Relaxed structures: P31c Si3N4(10-10) on F-43m SiGe(110)

1 cell of Si3N4(10-10) on 2 of SiGe(110), with [0001] along [001]; the film is strained by +1.0% and −1.5% in the plane and +0.2% along its normal. The learned potential PET-MAD placed the film on the substrate, for up to three pairs of terminations. DFT then relaxed up to 6 Å on each side of the interface, with the rest of the substrate held and the rest of the film rigid, and the same atoms of each slab alone.

The interface (24 Ge, 4 H, 48 N and 60 Si atoms), relaxed in r2SCAN+rVV10:
136
Lattice="0 5.5305 0 -7.8213 0 0 0 0 57.6" pbc="T T F"
H -7.807 0.519 6.929
H -3.897 0.519 6.929
H -5.859 3.64 6.899
H -1.949 3.64 6.899
Si -7.814 1.399 8.136
Si -3.903 1.399 8.136
Ge -5.858 2.748 8.152
Ge -1.948 2.748 8.152
Ge -7.814 0.002 10.072
Ge -3.903 0.002 10.072
Si -5.86 4.153 10.071
Si -1.95 4.153 10.071
Si -7.819 1.384 12.024
Si -3.908 1.384 12.024
Ge -5.862 2.767 12.026
Ge -1.952 2.767 12.026
Ge -3.911 0 13.98
Ge 0 0 13.98
Si -5.866 4.148 13.98
Si -1.955 4.148 13.98
Si -3.911 1.383 15.935
Si 0 1.383 15.935
Ge -5.866 2.765 15.935
Ge -1.955 2.765 15.935
Ge -3.911 0 17.891
Ge 0 0 17.891
Si -5.866 4.148 17.891
Si -1.955 4.148 17.891
Si -3.911 1.383 19.846
Si 0 1.383 19.846
Ge -5.866 2.765 19.846
Ge -1.955 2.765 19.846
Ge -3.911 0 21.801
Ge 0 0 21.801
Si -5.866 4.148 21.801
Si -1.955 4.148 21.801
Si -3.911 1.383 23.756
Si 0 1.383 23.756
Ge -5.866 2.765 23.756
Ge -1.955 2.765 23.756
Ge -0.034 5.486 25.627
Si -1.979 4.112 25.746
Si -5.836 4.166 25.723
Ge -3.853 0.05 25.801
Si -0.082 1.383 27.509
Ge -5.836 2.588 27.542
Si -3.811 1.406 27.891
Ge -1.838 2.998 27.881
Ge -0.223 5.273 29.186
Si -6.049 3.971 29.393
Ge -4.503 0.16 29.917
Si -6.921 0.676 31.172
Si -6.239 3.562 31.699
Si -3.272 4.627 31.773
N -6.886 2.035 32.246
N -7.337 4.825 32.17
N -2.088 3.385 32.368
N -4.715 3.957 32.439
N -2.199 0.36 32.458
Si -1.05 4.665 32.919
Si -2.23 1.888 33.287
Si -7.036 1.886 33.99
Si -4.55 3.491 34.095
N -3.726 1.98 34.199
N -0.881 1.878 34.468
N -6.185 0.529 34.606
N -6.185 3.262 34.603
N -0.819 4.637 34.62
N -3.722 4.751 34.924
Si -4.535 0.751 35.121
Si -7.012 4.651 35.172
Si -2.168 4.66 35.693
Si -1.157 1.895 36.217
N -2.108 0.544 36.673
N -2.061 3.288 36.698
N -4.755 1.097 36.796
N -6.949 4.779 36.887
N -7.505 2.013 37.171
Si -6.334 0.766 37.442
Si -3.4 0.766 37.819
Si -7.314 3.529 38.009
Si -2.424 3.533 38.38
N -3.595 4.777 38.653
N -3.052 2.016 38.96
N -0.849 3.855 39.035
N -5.977 0.533 39.129
N -6.026 3.304 39.155
Si -5.068 4.662 39.568
Si -6.092 1.899 40.156
Si -3.127 1.893 40.689
Si -0.634 3.526 40.719
N -7.632 2.008 40.961
N -2.282 3.299 41.244
N -2.281 0.533 41.295
N -4.76 1.897 41.271
N -4.757 4.661 41.271
N -7.631 4.776 41.585
Si -0.636 0.759 41.828
Si -3.126 4.658 41.855
Si -6.089 4.664 42.385
Si -5.068 1.897 42.975
N -6.025 0.538 43.388
N -5.979 3.299 43.411
N -0.846 1.089 43.512
N -3.055 4.78 43.585
N -3.594 2.013 43.889
Si -2.423 0.766 44.16
Si -7.31 0.766 44.537
Si -3.404 3.529 44.727
Si -6.334 3.533 45.098
N -7.505 4.777 45.371
N -6.963 2.016 45.678
N -2.092 0.546 45.838
N -2.108 3.3 45.821
N -4.76 3.855 45.753
Si -1.186 4.67 46.241
Si -2.193 1.926 46.854
Si -7.052 1.941 47.393
Si -4.531 3.56 47.484
N -3.642 2.074 47.789
N -0.863 1.949 47.931
N -6.212 3.358 47.915
N -0.891 4.654 47.921
N -6.346 0.669 48.258
Si -7.085 4.705 48.42
N -3.752 4.77 48.425
Si -3.889 0.915 49.127
Si -2.18 4.654 49.09
Si -1.267 1.856 49.606
N -2.3 0.618 49.872
Si -6.298 0.934 50.067
N -1.71 3.444 50.228
N -7.017 4.84 50.232
N -4.805 1.386 50.417
N -7.603 1.94 50.569
Si -0.099 3.576 50.727

The strained slab of P31c Si3N4(10-10) alone (48 N and 36 Si atoms), relaxed in r2SCAN+rVV10:
84
Lattice="0 5.5305 0 -7.8213 0 0 0 0 32" pbc="T T F"
Si -0.056 0.83 6.536
N -7.563 4.731 6.693
N -4.771 4.162 6.824
N -1.669 0.701 7.038
N -6.978 2.095 7.019
Si -6.267 3.713 7.192
N -2.264 3.406 7.385
Si -1.23 4.644 7.654
Si -3.858 3.702 8.123
Si -2.146 1.912 8.169
Si -7.06 1.956 8.835
N -3.721 2.032 8.831
N -6.319 3.459 8.994
N -6.184 0.617 9.344
N -0.864 1.915 9.348
N -0.83 4.745 9.333
N -3.602 4.872 9.446
Si -4.501 0.816 9.764
Si -7.02 4.733 9.873
Si -2.168 4.724 10.406
Si -1.164 1.938 11.026
N -2.083 0.567 11.446
N -2.069 3.346 11.431
N -4.727 1.092 11.486
N -6.92 4.799 11.593
N -7.484 2.05 11.9
Si -6.313 0.804 12.171
Si -3.379 0.803 12.548
Si -7.293 3.567 12.738
Si -2.403 3.57 13.109
N -3.574 4.815 13.382
N -3.031 2.054 13.689
N -0.828 3.893 13.764
N -5.956 0.571 13.858
N -6.005 3.342 13.884
Si -5.047 4.7 14.296
Si -6.071 1.937 14.885
Si -3.106 1.931 15.418
Si -0.613 3.564 15.448
N -7.611 2.046 15.69
N -2.26 0.571 16.024
N -4.739 1.935 16
N -2.261 3.336 15.973
N -4.736 4.699 16
N -7.61 4.814 16.314
Si -0.615 0.797 16.556
Si -3.105 4.696 16.584
Si -6.068 4.702 17.114
Si -5.047 1.935 17.703
N -6.004 0.576 18.116
N -5.958 3.337 18.14
N -0.825 1.127 18.241
N -3.034 4.818 18.314
N -3.573 2.05 18.618
Si -2.402 0.804 18.889
Si -7.289 0.803 19.266
Si -3.383 3.567 19.455
Si -6.313 3.57 19.827
N -7.484 4.815 20.1
N -6.942 2.054 20.407
N -2.087 3.338 20.55
N -4.739 3.893 20.482
N -2.071 0.584 20.567
Si -1.165 4.708 20.97
Si -2.172 1.964 21.583
Si -7.031 1.979 22.122
Si -4.51 3.598 22.213
N -3.621 2.112 22.518
N -6.191 3.396 22.644
N -0.87 4.691 22.649
N -0.842 1.987 22.66
N -6.324 0.707 22.987
Si -7.064 4.743 23.148
N -3.732 4.808 23.154
Si -2.159 4.692 23.819
Si -3.868 0.953 23.855
Si -1.246 1.894 24.335
N -2.279 0.656 24.601
Si -6.277 0.972 24.796
N -1.689 3.482 24.956
N -6.996 4.878 24.961
N -4.784 1.424 25.146
N -7.582 1.977 25.297
Si -0.078 3.614 25.455

The interface (24 Ge, 4 H, 48 N and 60 Si atoms), relaxed in r2SCAN+rVV10:
136
Lattice="0 5.5305 0 -7.8213 0 0 0 0 57.6" pbc="T T F"
H -7.807 0.519 6.79
H -3.897 0.519 6.79
H -5.859 3.64 6.76
H -1.949 3.64 6.76
Si -7.814 1.399 7.998
Si -3.903 1.399 7.998
Ge -5.858 2.748 8.013
Ge -1.948 2.748 8.013
Ge -7.814 0.002 9.933
Ge -3.903 0.002 9.933
Si -5.86 4.153 9.932
Si -1.95 4.153 9.932
Si -7.819 1.384 11.886
Si -3.908 1.384 11.886
Ge -5.862 2.767 11.887
Ge -1.952 2.767 11.887
Ge -3.911 0 13.841
Ge 0 0 13.841
Si -5.866 4.148 13.841
Si -1.955 4.148 13.841
Si -3.911 1.383 15.796
Si 0 1.383 15.796
Ge -5.866 2.765 15.796
Ge -1.955 2.765 15.796
Ge -3.911 0 17.752
Ge 0 0 17.752
Si -5.866 4.148 17.752
Si -1.955 4.148 17.752
Si -3.911 1.383 19.707
Si 0 1.383 19.707
Ge -5.866 2.765 19.707
Ge -1.955 2.765 19.707
Ge -3.911 0 21.663
Ge 0 0 21.663
Si -5.866 4.148 21.663
Si -1.955 4.148 21.663
Si -3.911 1.383 23.618
Si 0 1.383 23.618
Ge -5.866 2.765 23.618
Ge -1.955 2.765 23.618
Si -5.871 4.204 25.541
Ge -0.045 5.524 25.549
Ge -3.885 0.01 25.63
Si -1.968 4.117 25.57
Ge -5.883 2.683 27.35
Si -0.024 1.35 27.5
Si -3.928 1.403 27.615
Ge -1.981 2.813 27.572
Si -1.853 4.405 29.387
Ge -7.545 5.464 29.41
Si -6.055 3.555 29.5
Ge -3.474 0.543 29.878
N -4.582 3.255 30.549
N -2.124 1.67 30.639
N -7.084 2.816 30.74
Si -0.41 1.507 31.002
Si -2.86 3.174 31.046
Si -5.734 3.047 31.815
Si -4.668 0.333 32.213
N -0.487 1.249 32.722
N -5.656 4.501 32.704
N -5.592 1.674 32.783
N -2.733 3.069 32.808
N -3.215 0.253 33.162
Si -2.077 1.536 33.367
Si -6.976 1.485 33.812
Si -3.052 4.28 33.999
Si -5.998 4.28 34.395
N -7.154 3.015 34.637
N -6.675 0.241 34.957
N -4.418 3.971 35.021
N -1.714 1.738 35.075
N -1.77 4.496 35.145
Si -0.812 3.138 35.547
Si -1.843 0.385 36.131
Si -6.699 0.388 36.673
Si -4.207 4.285 36.704
N -3.384 0.272 36.945
N -5.855 4.513 37.228
N -0.511 0.384 37.255
N -5.854 1.748 37.279
N -0.508 3.15 37.255
N -3.382 3.035 37.569
Si -4.208 1.521 37.812
Si -6.698 3.153 37.839
Si -1.841 3.147 38.369
Si -0.819 0.383 38.959
N -1.777 1.743 39.372
N -1.731 4.512 39.395
N -4.419 1.192 39.497
N -6.627 3.031 39.569
N -7.167 0.268 39.874
Si -5.996 1.514 40.145
Si -3.061 1.515 40.522
Si -6.976 4.282 40.711
Si -2.086 4.279 41.083
N -3.257 3.034 41.356
N -2.714 0.265 41.663
N -0.511 3.956 41.738
N -5.639 1.747 41.831
N -5.688 4.507 41.857
Si -4.73 3.149 42.27
Si -5.754 0.382 42.858
Si -2.789 0.388 43.391
Si -0.296 4.285 43.422
N -7.294 0.272 43.663
N -1.944 4.513 43.947
N -4.422 0.384 43.973
N -1.943 1.748 43.997
N -4.419 3.15 43.973
N -7.293 3.035 44.287
Si -0.298 1.521 44.53
Si -2.788 3.153 44.557
Si -5.751 3.147 45.087
Si -4.704 0.33 45.685
N -5.673 1.708 46.046
N -5.628 4.473 46.145
N -0.538 1.203 46.194
N -2.761 3.043 46.298
N -3.233 0.183 46.584
Si -2.151 1.497 46.795
Si -6.967 1.508 47.155
Si -2.986 4.252 47.573
Si -5.992 4.269 47.831
N -7.129 2.976 48.083
N -6.645 0.279 48.288
N -1.982 1.734 48.442
N -4.426 4.129 48.613
N -1.606 4.432 48.751
Si -0.807 2.864 48.983
Si -1.833 0.492 49.654
Si -6.866 0.592 49.956
Si -4.41 4.982 50.157
N -0.416 1.516 50.259
N -3.111 0.269 50.663
N -5.913 5.176 50.85

The strained slab of P31c Si3N4(10-10) alone (48 N and 36 Si atoms), relaxed in r2SCAN+rVV10:
84
Lattice="0 5.5305 0 -7.8213 0 0 0 0 33.6" pbc="T T F"
N -1.994 2.431 6.557
N -7.009 3.004 6.731
N -4.342 4.272 7.163
Si -0.5 2.231 7.258
Si -2.964 3.356 7.454
Si -5.752 3.247 7.764
Si -4.73 0.086 8.419
N -5.53 1.654 8.66
N -0.526 1.364 8.789
N -5.913 4.495 8.97
N -2.753 3.024 9.12
N -3.221 0.196 9.315
Si -2.09 1.49 9.583
Si -6.911 1.477 9.839
Si -3.075 4.26 10.253
Si -6.077 4.258 10.619
N -7.158 2.941 10.825
N -6.69 0.275 11.115
N -4.464 3.978 11.22
N -1.725 1.684 11.268
N -1.78 4.456 11.364
Si -0.809 3.078 11.727
Si -1.85 0.355 12.333
Si -6.713 0.394 12.858
Si -4.221 4.292 12.889
N -3.397 0.279 13.13
N -0.525 0.39 13.44
N -0.522 3.157 13.44
N -5.868 4.519 13.414
N -5.868 1.754 13.464
N -3.396 3.042 13.754
Si -4.222 1.528 13.997
Si -6.712 3.16 14.024
Si -1.854 3.153 14.554
Si -0.833 0.39 15.144
N -1.79 1.749 15.557
N -1.744 4.518 15.58
N -4.433 1.198 15.682
N -6.641 3.038 15.754
N -7.18 0.274 16.059
Si -6.009 1.521 16.329
Si -3.075 1.521 16.707
Si -6.99 4.288 16.896
Si -2.099 4.285 17.268
N -3.27 3.04 17.541
N -2.728 0.271 17.848
N -0.525 3.962 17.923
N -5.653 1.753 18.016
N -5.701 4.513 18.042
Si -4.743 3.155 18.455
Si -5.768 0.388 19.044
Si -2.803 0.394 19.576
Si -0.31 4.292 19.607
N -7.308 0.279 19.848
N -1.958 4.519 20.131
N -4.436 0.39 20.158
N -1.957 1.754 20.182
N -4.433 3.157 20.158
N -7.306 3.042 20.472
Si -0.311 1.528 20.715
Si -2.801 3.16 20.742
Si -5.765 3.153 21.272
Si -4.718 0.337 21.87
N -5.687 1.715 22.231
N -5.641 4.479 22.33
N -0.552 1.21 22.379
N -2.774 3.05 22.483
N -3.247 0.19 22.769
Si -2.164 1.504 22.98
Si -6.981 1.515 23.34
Si -2.999 4.259 23.758
Si -6.005 4.276 24.016
N -7.143 2.982 24.268
N -6.659 0.285 24.473
N -1.995 1.74 24.627
N -4.439 4.135 24.798
N -1.619 4.439 24.936
Si -0.821 2.87 25.168
Si -1.847 0.499 25.839
Si -6.88 0.598 26.141
Si -4.424 4.988 26.342
N -0.43 1.523 26.444
N -3.125 0.275 26.848
N -5.927 5.183 27.035
